Relaxed structures from a DFT study of one Sb atom on free-standing graphene with a divacancy whose 4 rim atoms are replaced by N

They can include metastable forms and reference structures, such as a clean host or a free molecule. Learned potentials proposed many of the starting structures, and made any amorphous part.

A slab (C66N4Sb), relaxed in r2SCAN+rVV10:
71
Lattice="14.7285 0 0 -7.3642 12.7552 0 0 0 14" pbc="T T F"
C 4.313 4.614 6.34
C 1.837 6.044 6.34
C 4.298 6.022 6.315
C 3.064 6.734 6.314
C 3.048 8.142 6.35
C 3.09 2.524 6.442
C 0.639 3.939 6.445
C 3.083 3.929 6.355
C 5.537 3.901 6.402
C 1.859 4.635 6.356
C 6.765 4.597 6.436
C 6.754 6.008 6.415
C 0.607 6.747 6.403
C 5.524 6.712 6.353
C 5.503 8.12 6.377
C 0.596 8.159 6.433
C 4.279 8.827 6.375
C 1.824 8.855 6.409
C 6.744 0.356 6.546
C 4.307 1.796 6.488
C 6.768 1.769 6.517
C 5.537 2.483 6.462
C 8.007 2.469 6.541
C 7.999 3.884 6.512
C -0.601 4.63 6.492
C 9.229 4.585 6.547
C -0.62 6.038 6.466
C 9.215 6.009 6.531
C -1.854 6.747 6.522
C 7.981 6.717 6.482
C 7.962 8.126 6.512
C -1.867 8.17 6.543
C 6.723 8.816 6.468
C -0.638 8.871 6.509
C 4.271 10.231 6.464
C -0.646 10.286 6.541
C 1.824 10.272 6.474
C 0.594 10.986 6.523
C 3.054 10.96 6.506
C 9.228 0.343 6.577
C 4.267 0.378 6.571
C 1.878 1.839 6.554
C 9.247 1.758 6.596
C 10.493 2.445 6.638
C 0.651 2.547 6.555
C -1.808 3.886 6.576
C 10.465 3.868 6.597
C 11.681 4.591 6.576
C -3.066 6.02 6.554
C 10.427 6.736 6.558
C -4.319 8.164 6.582
C -3.104 8.888 6.598
C 9.17 8.87 6.589
C 6.71 10.208 6.572
C -3.132 10.311 6.636
C 5.483 10.917 6.571
C -1.885 10.998 6.592
C -1.866 12.413 6.569
C 0.617 12.399 6.55
C 3.094 12.378 6.584
C 11.718 0.286 6.677
N 1.851 0.474 6.712
C 11.75 1.719 6.698
N -0.517 1.842 6.713
C 12.975 2.463 6.672
C -5.613 10.293 6.679
N 7.879 10.916 6.719
C -4.388 11.036 6.697
N 5.512 12.283 6.718
C -4.357 12.47 6.668
Sb 0 0.002 7.686
